Relaxed structures from a DFT study of the reaction N-Si(SiCl3)Cl2* + NH3 → N-Si(SiCl3)Cl(NH2)* + HCl (co-reactant's ligand exchange; following N-H* + Si2Cl6 → N-Si(SiCl3)Cl2* + HCl; the grafted Si is bonded to one NH of the surface; SiCl3 = trichlorosilyl) on β-Si3N4(0001) with 6.0 NH2 and 6.0 NH per nm²

They can include metastable forms and reference structures, such as a clean host or a free molecule. Learned potentials proposed many of the starting structures, and made any amorphous part.

A slab (Cl4H46N70Si47), relaxed in r2SCAN+rVV10 with the first 60 atoms held:
167
Lattice="13.1581 0 0 -6.5791 11.3953 0 0 0 25" pbc="T T F"
H 10.907 0.976 6
H 6.859 1.361 6
H 1.971 1.461 6
H 4.328 4.775 6
H 0.28 5.159 6
H 8.55 5.26 6
H -2.251 8.573 6
H 6.859 8.958 6
H 1.971 9.058 6
H 4.546 1.866 6.36
H -0.657 2.727 6.36
H 9.269 3.005 6.359
H -2.033 5.664 6.36
H 5.922 6.525 6.36
H 2.689 6.803 6.359
H 4.546 9.463 6.36
H -0.657 10.323 6.36
H -3.89 10.602 6.359
N 8.772 0 7.197
Si 10.487 0.212 7.197
Si 7.731 1.379 7.197
Si 1.52 2.207 7.197
N -0.203 2.392 7.197
N 4.609 2.426 7.197
N 8.752 2.779 7.197
N 2.193 3.798 7.197
Si 3.908 4.011 7.197
Si 1.152 5.177 7.197
Si 8.099 6.006 7.197
N -1.97 6.225 7.197
N 6.376 6.191 7.197
N 2.173 6.577 7.197
N -4.386 7.597 7.197
Si -2.672 7.809 7.197
Si 7.731 8.975 7.197
Si 1.52 9.804 7.197
N -0.203 9.989 7.197
N 4.609 10.023 7.197
N -4.406 10.375 7.197
N 4.386 0 8.649
N 10.985 1.02 8.649
N 1.97 1.372 8.649
N 6.783 1.406 8.649
Si 5.059 1.591 8.649
Si -1.152 2.42 8.649
Si 9.251 3.586 8.649
N -2.193 3.799 8.649
N 4.406 4.818 8.649
N 0.203 5.205 8.649
N 8.549 5.171 8.649
Si -1.52 5.389 8.649
Si 5.427 6.218 8.649
Si 2.672 7.384 8.649
N 4.386 7.597 8.649
N -2.173 8.617 8.649
N 1.97 8.969 8.649
N 6.782 9.003 8.649
Si 5.059 9.188 8.649
Si -1.152 10.017 8.649
Si -3.908 11.183 8.649
Si 10.493 0.201 10.104
Si 7.738 1.391 10.103
Si 1.505 2.209 10.102
N -0.219 2.391 10.095
N 4.617 2.414 10.093
N 8.761 2.791 10.094
N 2.193 3.8 10.129
Si 3.914 3.999 10.1
Si 1.159 5.189 10.102
Si 8.086 6.006 10.102
N -1.96 6.213 10.094
N 6.361 6.19 10.093
N 2.183 6.592 10.096
N -4.385 7.597 10.13
Si -2.665 7.797 10.101
Si 7.739 8.986 10.102
Si 1.505 9.802 10.104
N -0.219 9.989 10.094
N 4.614 10.008 10.097
N -4.401 10.39 10.093
N 2.192 11.393 10.136
Si -1.172 10.01 11.55
N 4.38 0.003 11.641
N 10.989 1.001 11.559
N 1.95 1.379 11.556
N 6.793 1.424 11.558
Si 5.071 1.587 11.553
Si -1.162 2.407 11.558
Si 9.253 3.604 11.553
N -2.188 3.801 11.645
N 4.413 4.798 11.555
N 0.219 5.227 11.557
N 8.534 5.174 11.554
Si -1.502 5.389 11.557
Si 5.42 6.203 11.556
Si 2.672 7.398 11.556
N -2.168 8.602 11.553
N 1.941 8.967 11.568
N 6.797 9.015 11.556
Si 5.079 9.183 11.556
Si -3.918 11.201 11.555
N 4.389 7.595 11.651
N -0.159 2.417 12.94
N 4.557 2.443 12.94
N 8.77 2.722 12.933
N 6.428 6.218 12.935
N -2.015 6.257 12.935
N -0.166 10.047 12.929
N 4.562 10.053 12.934
N -4.409 10.326 12.937
Si 10.479 0.231 13.029
Si 7.727 1.373 13.017
Si 1.535 2.208 13.022
Si 3.9 4.018 13.017
Si 1.142 5.155 13.023
Si 8.123 6.008 13.019
N 2.198 6.515 12.951
Si -2.681 7.828 13.019
Si 7.725 8.961 13.022
Si 1.522 9.827 13.016
N 8.771 0.003 13.184
N 2.196 3.798 13.177
N -4.384 7.599 13.178
H 4.116 1.813 13.611
H 9.529 2.672 13.614
H -0.503 3.085 13.629
H -2.423 5.625 13.624
H 3.004 6.373 13.567
H 6.086 6.893 13.617
H -3.656 10.29 13.624
H -0.531 10.692 13.626
H 4.279 9.425 13.679
H 1.871 7.895 14.192
N 10.901 1.125 14.441
N 2.103 1.382 14.428
N 6.742 1.367 14.448
N 4.339 4.938 14.407
N 0.141 5.088 14.421
N 8.687 5.178 14.423
N -2.239 8.736 14.422
N 1.927 8.896 14.431
N 6.731 8.885 14.429
H 6.035 2.094 14.453
H 1.787 0.435 14.576
H 11.879 1.321 14.598
H 8.387 4.225 14.562
H 5.313 5.154 14.557
H -0.528 5.83 14.563
H -1.251 8.88 14.578
H 6.103 9.647 14.633
H 10.455 0.786 15.284
H 7.33 1.456 15.269
H 2.057 1.924 15.28
H 3.865 4.701 15.266
H 0.627 4.872 15.281
H 8.652 5.71 15.281
H -2.683 8.416 15.272
H 7.199 8.573 15.268
H 0.513 11.003 15.995
Si 2.12 9.262 16.057
N 1.347 10.711 16.489
Cl 4.098 9.459 16.688
Cl -0.619 7.149 17.214
Cl 2.371 5.741 17.339
H 1.374 11.05 17.438
Si 1.384 7.546 17.473
Cl 1.614 8.204 19.404

A slab (Cl4H46N70Si47), relaxed in r2SCAN+rVV10 with the first 60 atoms held:
167
Lattice="13.1581 0 0 -6.5791 11.3953 0 0 0 25" pbc="T T F"
H 10.907 0.976 6
H 6.859 1.361 6
H 1.971 1.461 6
H 4.328 4.775 6
H 0.28 5.159 6
H 8.55 5.26 6
H -2.251 8.573 6
H 6.859 8.958 6
H 1.971 9.058 6
H 4.546 1.866 6.36
H -0.657 2.727 6.36
H 9.269 3.005 6.359
H -2.033 5.664 6.36
H 5.922 6.525 6.36
H 2.689 6.803 6.359
H 4.546 9.463 6.36
H -0.657 10.323 6.36
H -3.89 10.602 6.359
N 8.772 0 7.197
Si 10.487 0.212 7.197
Si 7.731 1.379 7.197
Si 1.52 2.207 7.197
N -0.203 2.392 7.197
N 4.609 2.426 7.197
N 8.752 2.779 7.197
N 2.193 3.798 7.197
Si 3.908 4.011 7.197
Si 1.152 5.177 7.197
Si 8.099 6.006 7.197
N -1.97 6.225 7.197
N 6.376 6.191 7.197
N 2.173 6.577 7.197
N -4.386 7.597 7.197
Si -2.672 7.809 7.197
Si 7.731 8.975 7.197
Si 1.52 9.804 7.197
N -0.203 9.989 7.197
N 4.609 10.023 7.197
N -4.406 10.375 7.197
N 4.386 0 8.649
N 10.985 1.02 8.649
N 1.97 1.372 8.649
N 6.783 1.406 8.649
Si 5.059 1.591 8.649
Si -1.152 2.42 8.649
Si 9.251 3.586 8.649
N -2.193 3.799 8.649
N 4.406 4.818 8.649
N 0.203 5.205 8.649
N 8.549 5.171 8.649
Si -1.52 5.389 8.649
Si 5.427 6.218 8.649
Si 2.672 7.384 8.649
N 4.386 7.597 8.649
N -2.173 8.617 8.649
N 1.97 8.969 8.649
N 6.782 9.003 8.649
Si 5.059 9.188 8.649
Si -1.152 10.017 8.649
Si -3.908 11.183 8.649
Si 10.493 0.201 10.102
Si 7.739 1.388 10.099
Si 1.503 2.21 10.101
N -0.222 2.393 10.097
N 4.617 2.415 10.092
N 8.759 2.792 10.097
N 2.191 3.8 10.128
Si 3.913 3.999 10.101
Si 1.158 5.189 10.103
Si 8.085 6.004 10.103
N -1.962 6.211 10.096
N 6.361 6.189 10.094
N 2.182 6.591 10.096
N 8.77 7.595 10.126
Si -2.668 7.796 10.1
Si 7.738 8.986 10.1
Si 1.51 9.804 10.101
N -0.217 9.99 10.098
N 4.617 10.009 10.097
N -4.401 10.39 10.093
N 2.194 11.393 10.123
N 6.793 1.408 11.547
Si -1.177 10.011 11.545
N 4.377 0.005 11.642
N 10.983 1.003 11.557
N 1.948 1.382 11.555
Si 5.075 1.589 11.553
Si -1.166 2.406 11.562
Si 9.241 3.598 11.564
N 4.408 4.803 11.554
N 0.216 5.223 11.559
N 8.533 5.175 11.558
Si -1.505 5.384 11.558
Si 5.42 6.203 11.556
Si 2.673 7.399 11.556
N -2.183 8.606 11.552
N 1.961 8.974 11.559
N 6.798 9.015 11.554
Si 5.079 9.184 11.556
Si -3.919 11.206 11.551
N 10.961 3.797 11.657
N 4.391 7.596 11.652
N -0.16 2.41 12.943
N 4.56 2.455 12.93
N 6.426 6.214 12.938
N -2.008 6.259 12.937
N -0.164 10.007 12.919
N 4.573 10.058 12.936
N -4.413 10.331 12.933
Si 10.473 0.229 13.024
Si 7.717 1.357 13.017
Si 1.535 2.212 13.022
N 8.733 2.729 12.951
Si 3.898 4.024 13.018
Si 1.139 5.16 13.026
Si 8.121 6.008 13.023
N 2.188 6.525 12.953
Si -2.686 7.823 13.012
Si 7.724 8.964 13.019
Si 1.524 9.815 13.012
N 2.187 11.386 13.15
N 2.193 3.802 13.177
N -4.387 7.602 13.173
H 4.163 1.832 13.632
H 9.49 2.674 13.633
H -0.509 3.069 13.639
H -2.419 5.63 13.627
H 2.989 6.392 13.577
H 6.079 6.887 13.621
H -3.69 10.359 13.647
H 4.303 9.432 13.687
H -0.696 10.111 13.772
H 1.867 7.928 14.266
N 10.873 1.124 14.438
N 2.101 1.386 14.434
N 4.328 4.94 14.412
N 0.142 5.09 14.43
N 8.695 5.193 14.43
N -2.21 8.695 14.443
N 6.745 8.891 14.43
N 6.826 1.429 14.506
N 1.923 8.935 14.454
H 1.727 0.464 14.609
H 6.111 0.719 14.611
H 11.847 1.312 14.628
H 6.347 2.317 14.614
H 8.414 4.239 14.593
H 5.298 5.164 14.575
H -0.534 5.825 14.572
H 6.109 9.64 14.652
H -1.272 8.511 14.777
H -2.845 8.539 15.216
H 10.383 0.822 15.271
H 2.068 1.95 15.273
H 3.84 4.717 15.267
H 0.638 4.891 15.289
H 8.693 5.736 15.281
H 7.18 8.524 15.264
H 7.867 0.222 15.785
Si 2.219 9.387 16.051
N 1.684 10.936 16.435
Cl 4.238 9.215 16.6
Cl -0.657 7.423 17.261
Cl 2.294 5.964 17.375
H 1.835 11.32 17.353
Si 1.352 7.794 17.534
Cl 1.592 8.439 19.464

A slab (Cl4H46N70Si47), relaxed in r2SCAN+rVV10 with the first 60 atoms held:
167
Lattice="13.1581 0 0 -6.5791 11.3953 0 0 0 25" pbc="T T F"
H 10.907 0.976 6
H 6.859 1.361 6
H 1.971 1.461 6
H 4.328 4.775 6
H 0.28 5.159 6
H 8.55 5.26 6
H -2.251 8.573 6
H 6.859 8.958 6
H 1.971 9.058 6
H 4.546 1.866 6.36
H -0.657 2.727 6.36
H 9.268 3.005 6.359
H -2.033 5.664 6.36
H 5.922 6.525 6.36
H 2.69 6.803 6.359
H 4.546 9.463 6.36
H -0.657 10.323 6.36
H -3.89 10.602 6.359
N 8.772 0 7.197
Si 10.487 0.212 7.197
Si 7.731 1.378 7.197
Si 1.52 2.207 7.197
N -0.203 2.392 7.197
N 4.609 2.426 7.197
N 8.752 2.779 7.197
N 2.193 3.798 7.197
Si 3.908 4.011 7.197
Si 1.152 5.177 7.197
Si 8.099 6.006 7.197
N -1.97 6.225 7.197
N 6.376 6.19 7.197
N 2.173 6.577 7.197
N -4.386 7.597 7.197
Si -2.672 7.809 7.197
Si 7.731 8.975 7.197
Si 1.52 9.804 7.197
N -0.203 9.989 7.197
N 4.609 10.023 7.197
N -4.406 10.375 7.197
N 4.386 0 8.649
N 10.985 1.02 8.649
N 1.97 1.372 8.649
N 6.782 1.406 8.649
Si 5.059 1.591 8.649
Si -1.152 2.42 8.649
Si 9.251 3.586 8.649
N -2.193 3.798 8.649
N 4.406 4.818 8.649
N 0.203 5.205 8.649
N 8.549 5.171 8.649
Si -1.52 5.39 8.649
Si 5.427 6.218 8.649
Si 2.672 7.384 8.649
N 4.386 7.597 8.649
N -2.173 8.617 8.649
N 1.97 8.969 8.649
N 6.782 9.003 8.649
Si 5.059 9.188 8.649
Si -1.152 10.017 8.649
Si -3.908 11.183 8.649
Si 10.491 0.201 10.101
Si 7.736 1.385 10.103
Si 1.505 2.209 10.102
N -0.221 2.392 10.096
N 4.618 2.413 10.096
N 8.76 2.789 10.097
N 2.192 3.799 10.128
Si 3.913 3.998 10.102
Si 1.159 5.189 10.102
Si 8.086 6.011 10.1
N -1.962 6.212 10.094
N 6.361 6.19 10.095
N 2.182 6.591 10.096
N -4.386 7.6 10.125
Si -2.665 7.799 10.101
Si 7.739 8.989 10.101
Si 1.505 9.802 10.104
N -0.219 9.986 10.096
N 4.616 10.01 10.097
N -4.4 10.391 10.094
N 2.192 11.391 10.126
Si 9.247 3.609 11.55
N 4.384 0.003 11.646
N 10.982 1.005 11.554
N 1.953 1.38 11.556
N 6.796 1.408 11.555
Si 5.079 1.587 11.558
Si -1.165 2.407 11.559
N 4.408 4.8 11.556
N 0.217 5.226 11.556
N 8.54 5.186 11.554
Si -1.503 5.389 11.556
Si 5.415 6.203 11.555
Si 2.671 7.398 11.557
N -2.17 8.601 11.554
N 1.947 8.969 11.567
N 6.797 9.015 11.554
Si 5.08 9.184 11.555
Si -1.168 10.008 11.555
Si -3.912 11.203 11.555
N -2.193 3.801 11.652
N 4.388 7.597 11.652
N -0.156 2.422 12.938
N 4.581 2.454 12.944
N 8.719 2.743 12.925
N 6.419 6.212 12.938
N -2.017 6.258 12.935
N -0.165 10.022 12.938
N 4.572 10.057 12.936
N -4.406 10.327 12.934
Si 10.469 0.225 13.02
Si 7.711 1.369 13.031
Si 1.54 2.209 13.022
Si 3.903 4.019 13.023
Si 1.143 5.157 13.02
Si 8.113 6.014 13.015
N 2.192 6.52 12.952
Si -2.683 7.831 13.021
Si 7.726 8.966 13.018
Si 1.525 9.827 13.016
N 8.767 0.009 13.153
N 2.196 3.799 13.176
N -4.387 7.598 13.175
H 4.18 1.823 13.637
H -0.491 3.091 13.63
H -2.374 5.622 13.643
H 2.997 6.379 13.57
H 6.078 6.886 13.623
H -3.653 10.287 13.621
H -0.524 10.67 13.637
H 4.25 9.427 13.664
H 9.203 3.053 13.755
H 1.89 7.927 14.228
N 2.103 1.384 14.429
N 4.316 4.942 14.417
N 0.136 5.097 14.422
N -2.264 8.734 14.424
N 1.986 8.929 14.439
N 6.739 8.895 14.428
N 11 0.91 14.522
H 11.997 1.093 14.533
N 6.774 1.289 14.464
N 8.626 5.177 14.452
H 1.803 0.433 14.581
H 5.279 5.185 14.589
H -0.491 5.879 14.56
H -1.293 8.924 14.618
H 6.103 9.653 14.627
H 6.089 1.993 14.686
H 8.059 4.386 14.729
H 10.54 1.762 14.817
H 8.733 5.799 15.243
H 7.235 0.899 15.277
H 2.076 1.925 15.282
H 3.824 4.722 15.271
H 0.652 4.916 15.273
H -2.745 8.466 15.271
H 7.214 8.595 15.267
H 3.258 11.266 15.854
Si 1.915 9.315 16.079
N 2.48 10.879 16.395
Cl 4.977 7.453 16.867
Cl 0.016 9.219 16.947
Cl 2.157 5.809 17.344
H 2.461 11.226 17.342
Si 3.003 7.695 17.383
Cl 2.959 8.32 19.337

A slab (Cl4H46N70Si47), relaxed in r2SCAN+rVV10 with the first 60 atoms held:
167
Lattice="13.1581 0 0 -6.5791 11.3953 0 0 0 25" pbc="T T F"
H 10.907 0.976 6
H 6.859 1.361 6
H 1.971 1.461 6
H 4.328 4.775 6
H 0.28 5.159 6
H 8.55 5.26 6
H -2.251 8.573 6
H 6.859 8.958 6
H 1.971 9.058 6
H 4.546 1.866 6.36
H -0.657 2.727 6.36
H 9.269 3.005 6.359
H -2.033 5.664 6.36
H 5.922 6.525 6.36
H 2.689 6.803 6.359
H 4.546 9.463 6.36
H -0.657 10.323 6.36
H -3.89 10.602 6.359
N 8.772 0 7.197
Si 10.487 0.212 7.197
Si 7.731 1.379 7.197
Si 1.52 2.207 7.197
N -0.203 2.392 7.197
N 4.609 2.426 7.197
N 8.752 2.779 7.197
N 2.193 3.798 7.197
Si 3.908 4.011 7.197
Si 1.152 5.177 7.197
Si 8.099 6.006 7.197
N -1.97 6.225 7.197
N 6.376 6.191 7.197
N 2.173 6.577 7.197
N -4.386 7.597 7.197
Si -2.672 7.809 7.197
Si 7.731 8.975 7.197
Si 1.52 9.804 7.197
N -0.203 9.989 7.197
N 4.609 10.023 7.197
N -4.406 10.375 7.197
N 4.386 0 8.649
N 10.985 1.02 8.649
N 1.97 1.372 8.649
N 6.783 1.406 8.649
Si 5.059 1.591 8.649
Si -1.152 2.42 8.649
Si 9.251 3.586 8.649
N -2.193 3.799 8.649
N 4.406 4.818 8.649
N 0.203 5.205 8.649
N 8.549 5.171 8.649
Si -1.52 5.389 8.649
Si 5.427 6.218 8.649
Si 2.672 7.384 8.649
N 4.386 7.597 8.649
N -2.173 8.617 8.649
N 1.97 8.969 8.649
N 6.782 9.003 8.649
Si 5.059 9.188 8.649
Si -1.152 10.017 8.649
Si -3.908 11.183 8.649
Si 10.492 0.202 10.104
Si 7.738 1.391 10.103
Si 1.505 2.207 10.102
N -0.219 2.391 10.094
N 4.619 2.414 10.094
N 8.76 2.792 10.094
N 2.193 3.798 10.131
Si 3.914 3.998 10.101
Si 1.158 5.188 10.101
Si 8.086 6.005 10.103
N -1.963 6.212 10.093
N 6.36 6.191 10.095
N 2.18 6.591 10.094
N -4.385 7.596 10.133
Si -2.664 7.798 10.103
Si 7.74 8.986 10.1
Si 1.505 9.803 10.105
N -0.219 9.987 10.096
N 4.616 10.01 10.094
N -4.398 10.388 10.094
N 2.192 11.393 10.136
N 4.387 0.002 11.646
N 10.986 1.004 11.557
N 1.951 1.375 11.555
N 6.798 1.42 11.558
Si 5.078 1.588 11.556
Si -1.164 2.408 11.556
Si 9.247 3.599 11.557
N -2.193 3.798 11.645
N 4.409 4.802 11.554
N 0.212 5.218 11.551
N 8.529 5.173 11.558
Si -1.508 5.385 11.554
Si 5.417 6.205 11.556
Si 2.667 7.399 11.553
N -2.167 8.6 11.559
N 1.947 8.972 11.568
N 6.795 9.012 11.554
Si 5.075 9.184 11.551
Si -1.163 10.007 11.558
Si -3.91 11.2 11.553
N 4.385 7.597 11.655
N -0.155 2.421 12.934
N 4.558 2.453 12.934
N 8.762 2.718 12.936
N 6.425 6.22 12.935
N -2.022 6.25 12.933
N 2.181 6.504 12.935
N -0.157 10.033 12.939
N 4.568 10.061 12.926
N -4.4 10.32 12.934
Si 10.482 0.239 13.031
Si 7.721 1.366 13.028
Si 1.538 2.205 13.02
Si 3.895 4.024 13.017
Si 1.132 5.145 13.016
Si 8.119 6.003 13.024
Si -2.68 7.824 13.024
Si 7.729 8.958 13.01
Si 1.532 9.822 13.028
N 8.777 -0.001 13.214
N 2.192 3.795 13.178
N 8.77 7.596 13.188
H 4.14 1.821 13.616
H 9.514 2.678 13.625
H -0.496 3.091 13.624
H -2.425 5.617 13.623
H 2.966 6.399 13.582
H 6.065 6.863 13.637
H -3.642 10.271 13.614
H -0.503 10.701 13.628
H 4.255 9.435 13.658
H 1.71 7.874 14.139
N 10.93 1.136 14.43
N 6.703 1.312 14.413
N 2.104 1.379 14.425
N 4.329 4.942 14.416
N 0.128 5.081 14.416
N 8.675 5.173 14.429
N -2.243 8.724 14.429
N 1.946 8.843 14.403
N 6.731 8.953 14.442
H 6.017 2.047 14.508
H -0.526 5.841 14.54
H 1.807 0.425 14.569
H 11.909 1.35 14.552
H 8.374 4.221 14.574
H 5.309 5.11 14.587
H -1.266 8.938 14.576
H 6.205 9.812 14.559
H 10.52 0.789 15.287
H 7.188 1.155 15.286
H 2.064 1.915 15.28
H 3.842 4.693 15.265
H 0.645 4.927 15.271
H 8.653 5.707 15.286
H -2.674 8.408 15.286
H 7.296 8.787 15.268
H 4.79 8.768 15.667
Si 2.44 8.918 16.009
N 4.091 9.273 16.205
Cl 1.904 7.07 16.838
H 4.442 9.479 17.13
Cl -0.667 10.42 17.165
Cl 8.636 0.922 17.346
Si 1.353 10.379 17.486
Cl 1.694 9.806 19.424
